Relaxed structures: I41md TaAs(001) on I41/amd YSi2(001)

5 cells of TaAs(001) on 4 of YSi2(001), with [2-10] along [010]; the film is strained by +2.9% and +2.9% in the plane and −2.0% along its normal. The learned potential PET-MAD placed the film on the substrate, for up to three pairs of terminations. DFT then relaxed up to 6 Å on each side of the interface, with the rest of the substrate held and the rest of the film rigid, and the same atoms of each slab alone.

The interface (20 As, 32 Si, 20 Ta and 16 Y atoms), relaxed in r2SCAN+rVV10:
88
Lattice="7.9054 0 0 0 7.9054 0 0 0 38.4" pbc="T T F"
Si 1.979 3.947 7.073
Si 5.932 3.947 7.073
Si 1.979 7.9 7.073
Si 5.932 7.9 7.073
Y 0.004 1.974 8.169
Y 3.957 1.974 8.169
Y 0.004 5.926 8.169
Y 3.957 5.926 8.169
Si 1.98 3.949 9.361
Si 5.932 3.949 9.361
Si 1.98 7.902 9.361
Si 5.932 7.902 9.361
Si 1.98 1.973 10.61
Si 5.933 1.973 10.61
Si 1.98 5.926 10.61
Si 5.933 5.926 10.61
Y 0 3.951 11.801
Y 3.953 3.951 11.801
Y 0 7.904 11.801
Y 3.953 7.904 11.801
Si 1.976 1.976 12.919
Si 5.929 1.976 12.919
Si 1.976 5.929 12.919
Si 5.929 5.929 12.919
Si 0 1.976 14.171
Si 3.953 1.976 14.171
Si 0 5.929 14.171
Si 3.953 5.929 14.171
Y 1.972 0.001 15.342
Y 1.975 3.953 15.33
Y 5.926 3.957 15.298
Y 5.928 7.904 15.314
Si 7.833 2.023 16.521
Si 4.006 5.883 16.528
Si 4.067 1.988 16.57
Si 7.795 5.926 16.568
Si 4.036 7.893 17.843
Si 7.802 0.024 17.852
Si 7.72 3.935 17.925
Si 4.119 3.962 17.931
Y 2.035 2.063 18.66
Y 1.899 5.839 18.671
Y 5.86 6 19.215
Y 5.99 1.905 19.305
Si 0.642 0.235 20.099
Si 3.304 7.69 20.087
Si 3.826 3.673 20.35
Si 0.057 4.27 20.337
Ta 1.147 2.405 21.853
Ta 2.732 5.577 21.854
Ta 4.274 1.02 21.991
Ta 5.891 4.005 22.014
Ta 7.484 6.976 21.995
As 6.699 1.578 22.747
As 1.931 0.039 22.804
As 5.067 6.412 22.759
As 3.442 3.262 22.917
As 0.431 4.733 22.909
Ta 5.882 0.047 24.72
Ta 7.458 3.174 24.739
Ta 4.307 4.821 24.748
Ta 2.7 1.606 24.764
Ta 1.161 6.388 24.763
As 0.335 0.824 25.666
As 5.09 2.419 25.66
As 1.929 3.996 25.686
As 6.678 5.577 25.66
As 3.525 7.171 25.668
Ta 1.93 0.044 27.583
Ta 6.673 1.625 27.583
Ta 3.511 3.207 27.583
Ta 0.349 4.788 27.583
Ta 5.092 6.369 27.583
As 4.3 0.836 28.522
As 1.138 2.417 28.522
As 5.882 3.998 28.522
As 2.719 5.58 28.522
As 7.463 7.161 28.522
Ta 0.348 0.84 30.505
Ta 5.091 2.421 30.505
Ta 1.929 4.002 30.505
Ta 6.673 5.583 30.505
Ta 3.51 7.164 30.505
As 5.88 0.044 31.425
As 2.717 1.625 31.425
As 7.461 3.206 31.425
As 4.298 4.788 31.425
As 1.136 6.369 31.425

The strained slab of I41md TaAs(001) alone (20 As and 20 Ta atoms), relaxed in r2SCAN+rVV10:
40
Lattice="7.9054 0 0 0 7.9054 0 0 0 22.4" pbc="T T F"
As 2.541 1.579 6.502
As 7.285 3.16 6.502
As 4.122 4.742 6.502
As 0.96 6.323 6.502
As 5.704 7.904 6.502
Ta 0.124 0.78 7.49
Ta 4.868 2.361 7.49
Ta 1.705 3.943 7.49
Ta 6.449 5.524 7.49
Ta 3.287 7.105 7.49
Ta 5.901 0.058 9.241
Ta 2.739 1.64 9.241
Ta 7.482 3.22 9.241
Ta 4.32 4.802 9.241
Ta 1.158 6.383 9.241
As 0.339 0.854 10.138
As 5.082 2.435 10.138
As 1.92 4.016 10.138
As 6.663 5.597 10.138
As 3.501 7.178 10.138
Ta 1.918 0.038 12.03
Ta 6.662 1.619 12.03
Ta 3.5 3.2 12.03
Ta 0.337 4.781 12.03
Ta 5.081 6.362 12.03
As 4.289 0.83 12.969
As 1.127 2.411 12.969
As 5.87 3.992 12.969
As 2.708 5.573 12.969
As 7.451 7.154 12.969
Ta 0.337 0.833 14.952
Ta 5.08 2.414 14.952
Ta 1.918 3.995 14.952
Ta 6.661 5.576 14.952
Ta 3.499 7.157 14.952
As 5.868 0.037 15.872
As 2.706 1.619 15.872
As 7.449 3.2 15.872
As 4.287 4.781 15.872
As 1.125 6.362 15.872
